Relaxed structures from a DFT study of Hf(OiPr)4 adsorbed on amorphous SiO2 with 4.1 OH per nm²

They can include metastable forms and reference structures, such as a clean host or a free molecule. Learned potentials proposed many of the starting structures, and made any amorphous part.

A slab (C12H52HfO124Si58), relaxed in r2SCAN+rVV10 with the first 68 atoms held:
247
Lattice="16.9037 0 0 -0.0083 17.1644 0 0 0 35" pbc="T T F"
H 10.616 1.342 5
H 2.16 9.924 5
H 2.668 0.668 5.221
H 15.612 7.37 5.189
H 7.798 8.538 5.236
H 11.116 9.251 5.221
H 7.156 15.953 5.189
H 16.245 17.12 5.236
O 8.445 7.943 5.618
O 16.893 16.526 5.618
O 2.127 1.013 5.933
O 10.575 9.595 5.933
O 16.772 5.327 6.092
O 8.316 13.909 6.092
H 2.018 3.974 6.212
H 10.465 12.556 6.212
Si 10.798 1.415 6.449
Si 15.903 6.655 6.436
Si 2.342 9.997 6.449
Si 7.447 15.237 6.436
O 12.301 2.023 6.744
Si 9.534 8.569 6.654
O 3.845 10.605 6.744
Si 1.078 17.151 6.654
H 5.013 0.811 6.884
H 13.46 9.393 6.884
Si 1.007 4.649 7.027
Si 9.455 13.231 7.027
O 9.667 2.399 7.086
O 14.518 6.223 7.147
O 2.218 8.501 7.092
O 1.211 10.981 7.086
O 6.062 14.805 7.147
O 10.665 17.083 7.092
O 10.306 7.273 7.21
O 1.85 15.855 7.21
O 16.693 7.598 7.481
O 8.237 16.18 7.481
O 14.925 2.126 7.704
O 6.469 10.708 7.704
O 0.374 0.865 7.784
O 1.732 5.891 7.81
O 8.822 9.447 7.784
O 10.179 14.474 7.81
O 10.386 4.781 7.875
O 1.93 13.363 7.875
Si 13.327 1.973 8
O 0.263 3.551 7.951
Si 1.32 7.47 7.968
Si 4.871 10.555 8
O 8.71 12.133 7.951
Si 9.767 16.052 7.968
Si 16.445 2.143 8.301
Si 9.608 3.451 8.312
Si 10.825 6.255 8.346
Si 7.989 10.725 8.301
Si 1.152 12.034 8.312
Si 2.369 14.837 8.346
O 13.062 0.506 8.647
O 4.606 9.089 8.647
O 8.096 3.811 8.835
O 16.543 12.393 8.835
O 12.956 3.131 9.101
O 4.5 11.713 9.101
O 10.351 2.717 9.562
O 1.894 11.3 9.562
O 10.039 6.651 9.685
O 1.583 15.233 9.685
Si 5.171 0.863 8.327
Si 13.598 9.469 8.34
O 6.298 1.994 8.455
O 14.675 10.64 8.521
O 12.413 6.233 8.658
Si 14.001 6.546 8.657
O 3.96 14.796 8.661
Si 5.549 15.109 8.668
O 14.199 8.111 8.975
O 5.742 16.672 8.988
O 3.812 1.212 9.14
O 12.233 9.787 9.162
O 1.257 7.865 9.538
O 9.7 16.46 9.534
Si 7.003 2.89 9.566
Si 15.449 11.505 9.615
O 14.901 5.782 9.77
O 6.442 14.358 9.813
O 16.506 1.988 9.908
O 8.009 10.538 9.895
Si 13.2 0.102 10.227
Si 4.758 8.659 10.206
O 5.826 3.745 10.288
O 14.367 12.42 10.394
O 2.126 2.582 10.499
O 6.162 7.937 10.476
Si 3.236 1.409 10.643
O 7.908 1.979 10.566
O 16.36 10.547 10.572
O 10.528 11.069 10.587
O 14.595 16.573 10.589
Si 13.175 3.012 10.714
O 0.152 4.409 10.747
O 3.54 7.742 10.705
Si 11.72 9.977 10.69
Si 4.711 11.563 10.703
O 11.97 16.346 10.718
O 8.582 12.916 10.764
Si 9.465 2.362 10.902
Si 0.581 2.84 10.894
Si 1.013 10.921 10.9
Si 8.98 11.339 10.92
Si 15.522 4.912 10.986
Si 1.973 8.084 10.963
O 6.18 12.095 11.039
Si 7.064 13.441 10.996
Si 10.405 16.691 10.967
O 13.11 1.458 11.09
O 14.646 3.557 11.063
Si 10.072 7.332 11.148
O 4.695 10.006 11.102
O 2.629 0.004 11.203
Si 1.574 15.912 11.15
O 11.183 8.531 11.253
O 8.622 7.981 11.389
O 10.188 1.059 11.489
O 1.75 9.616 11.486
O 0.103 16.436 11.513
O 4.429 1.967 11.629
O 12.906 10.625 11.626
Si 5.194 3.405 11.745
O 12.168 3.771 11.729
O 3.719 12.313 11.738
O 9.366 3.668 11.843
Si 7.085 7.762 11.787
O 0.919 12.232 11.826
Si 13.506 12.165 11.753
O 12.259 13.16 11.994
Si 15.464 16.531 11.958
O 1.46 7.153 12.174
O 1.905 14.732 12.215
O 9.837 15.788 12.17
O 10.242 6.175 12.276
O 6.801 6.256 12.297
O 0.447 2.295 12.399
O 4.15 4.492 12.359
O 15.434 5.587 12.45
O 8.732 10.671 12.371
O 6.956 13.984 12.528
O 6.492 3.55 12.73
O 14.95 15.22 12.77
O 15.3 0.703 12.872
O 6.771 8.923 12.905
O 14.597 12.498 12.934
Si 1.249 13.404 12.886
Si 9.714 4.79 12.953
Si 12.286 3.718 13.385
Si 6.865 5.022 13.355
Si 3.731 12.239 13.386
O 9.928 12.863 13.362
Si 16.213 1.914 13.484
Si 7.642 10.192 13.459
Si 11.51 13.253 13.467
H 4.585 10.177 13.557
H 9.749 11.942 13.576
Si 15.22 13.853 13.602
O 3.521 6.668 13.75
Si 1.986 7.223 13.723
O 16.823 13.74 13.71
Si 10.29 15.871 13.748
H 12.161 1.477 13.8
Si 14.969 4.838 13.84
Si 4.135 5.193 13.841
O 6.714 11.478 13.764
Si 6.486 13.093 13.809
O 15.44 3.276 13.853
O 10.845 4.217 13.933
O 13.355 4.808 13.879
O 8.387 5.007 13.88
O 3.839 10.691 13.887
O 2.333 12.809 13.923
O 11.5 14.811 13.918
O 12.691 2.278 13.955
O 4.884 13.207 13.964
O 10.951 0.17 14.118
H 11.267 9.199 14.15
H 2.513 9.411 14.097
O 5.663 5.285 14.417
O 1.917 8.689 14.355
O 12.25 12.275 14.471
H 10.351 0.72 14.63
O 1.085 6.228 14.644
H 11.158 7.48 14.604
H 13.504 8.231 14.71
H 0.313 10.54 14.722
O 0.126 1.371 14.782
H 3.121 3.401 14.811
O 3.154 4.359 14.848
H 8.463 14.968 14.786
O 9.058 15.735 14.76
H 1.569 5.44 14.941
H 9.109 9.235 14.886
O 8.375 9.855 14.857
H 14.069 16.638 14.933
C 11.39 8.483 14.967
O 15.447 5.665 15.122
H 16.354 6.024 15.072
O 7.256 13.743 15.081
O 14.503 13.924 15.071
H 16.528 15.868 15.354
C 12.814 8.544 15.507
H 16.537 1.246 15.595
H 15.737 8.758 15.561
O 15.609 11.45 15.569
C 16.764 10.656 15.716
H 10.708 8.737 15.787
Hf 13.693 11.693 15.756
H 12.771 15.813 15.8
O 13.117 9.873 15.858
H 7.314 13.233 15.892
C 13.81 16.128 15.863
C 14.716 14.945 16.119
H 1.087 12.356 16.23
C 16.178 15.318 16.232
C 16.399 9.282 16.253
H 12.801 6.591 16.413
H 0.388 8.675 16.402
H 16.802 14.435 16.366
C 0.85 11.368 16.624
C 12.993 7.625 16.701
H 1.778 10.796 16.701
H 13.908 16.839 16.686
H 14.402 14.428 17.027
H 14.012 7.686 17.08
H 16.305 15.964 17.104
H 15.877 9.391 17.209
H 12.301 7.91 17.497
O 13.287 12.42 17.502
H 10.931 11.128 17.581
H 0.422 11.479 17.625
H 10.695 12.885 17.597
C 11.02 12.03 18.193
C 12.465 12.213 18.633
H 12.929 10.123 18.812
H 10.357 11.93 19.055
H 12.536 13.118 19.253
C 12.979 11.025 19.427
H 14.017 11.185 19.72
H 12.383 10.867 20.328

The free adsorbate (C12H28HfO4), relaxed in r2SCAN+rVV10:
45
C12H28HfO4
Hf -0.006 0.078 0.052
C -3.282 -2.232 -0.269
C -1.876 -2.649 0.13
C -1.262 -3.616 -0.869
O -1.062 -1.511 0.247
H -3.946 -3.097 -0.322
H -3.262 -1.749 -1.249
H -3.689 -1.525 0.455
H -1.915 -3.134 1.116
H -1.216 -3.15 -1.856
H -1.854 -4.53 -0.943
H -0.248 -3.882 -0.567
C 3.198 -0.433 -2.351
C 1.744 -0.23 -2.743
C 1.18 -1.429 -3.487
O 0.975 0.017 -1.595
H 3.571 0.434 -1.805
H 3.823 -0.585 -3.233
H 3.289 -1.31 -1.706
H 1.671 0.656 -3.391
H 0.132 -1.262 -3.74
H 1.245 -2.32 -2.859
H 1.735 -1.612 -4.409
C 3.564 0.399 1.84
C 2.192 0.49 2.488
C 1.931 1.863 3.084
O 1.201 0.19 1.54
H 3.648 1.144 1.044
H 3.715 -0.589 1.403
H 4.354 0.582 2.571
H 2.127 -0.262 3.288
H 1.995 2.625 2.303
H 0.934 1.905 3.524
H 2.664 2.098 3.859
C -1.78 3.337 1.558
C -2.13 2.59 0.281
C -3.498 1.933 0.361
O -1.153 1.618 0.019
H -0.785 3.778 1.48
H -1.785 2.646 2.404
H -2.5 4.133 1.755
H -2.127 3.301 -0.558
H -3.713 1.386 -0.557
H -4.282 2.678 0.516
H -3.521 1.227 1.195
